Relaxed structures: FePd2Ag

In FePd2Ag, every Pd atom was replaced by Ni, Zn, Rh or Pt. Each began in the structure of FePd2Ag, and the atoms and the lattice relaxed within its symmetry.

FePd2Ag (P4/mmm), spin-polarized, relaxed in N12 (VASP):
{"group": "P4/mmm", "cell": {"a": 2.782, "c": 7.542}, "sites": [["Ag", "1b", 0, 0, 0.5], ["Fe", "1a", 0, 0, 0], ["Pd", "2h", 0.5, 0.5, 0.2259]]}

FePd2Ag (P4/mmm), spin-polarized, relaxed in LDA (GPAW):
{"group": "P4/mmm", "cell": {"a": 2.731, "c": 7.469}, "sites": [["Ag", "1b", 0, 0, 0.5], ["Fe", "1a", 0, 0, 0], ["Pd", "2h", 0.5, 0.5, 0.2271]]}

FePd2Ag (P4/mmm), spin-polarized, relaxed in r2SCAN+rVV10 (VASP) (doubtful: it relaxed to a cell whose proportions differ from the given one's by over 8%):
{"group": "P4/mmm", "cell": {"a": 2.899, "c": 7.083}, "sites": [["Ag", "1b", 0, 0, 0.5], ["Fe", "1a", 0, 0, 0], ["Pd", "2h", 0.5, 0.5, 0.2228]]}

FePt2Ag (P4/mmm), spin-polarized, relaxed in N12 (VASP):
{"group": "P4/mmm", "cell": {"a": 2.767, "c": 7.667}, "sites": [["Ag", "1b", 0, 0, 0.5], ["Fe", "1a", 0, 0, 0], ["Pt", "2h", 0.5, 0.5, 0.2243]]}

FePt2Ag (P4/mmm), spin-polarized, relaxed in LDA (GPAW):
{"group": "P4/mmm", "cell": {"a": 2.727, "c": 7.6}, "sites": [["Ag", "1b", 0, 0, 0.5], ["Fe", "1a", 0, 0, 0], ["Pt", "2h", 0.5, 0.5, 0.2257]]}

FePt2Ag (P4/mmm), spin-polarized, relaxed in r2SCAN+rVV10 (VASP):
{"group": "P4/mmm", "cell": {"a": 2.834, "c": 7.479}, "sites": [["Ag", "1b", 0, 0, 0.5], ["Fe", "1a", 0, 0, 0], ["Pt", "2h", 0.5, 0.5, 0.223]]}

FeNi2Ag (P4/mmm), held on the lattice of FePd2Ag, spin-polarized, relaxed in PBEsol (VASP):
{"group": "P4/mmm", "cell": {"a": 2.764, "c": 7.525}, "sites": [["Ag", "1b", 0, 0, 0.5], ["Fe", "1a", 0, 0, 0], ["Ni", "2h", 0.5, 0.5, 0.2085]]}
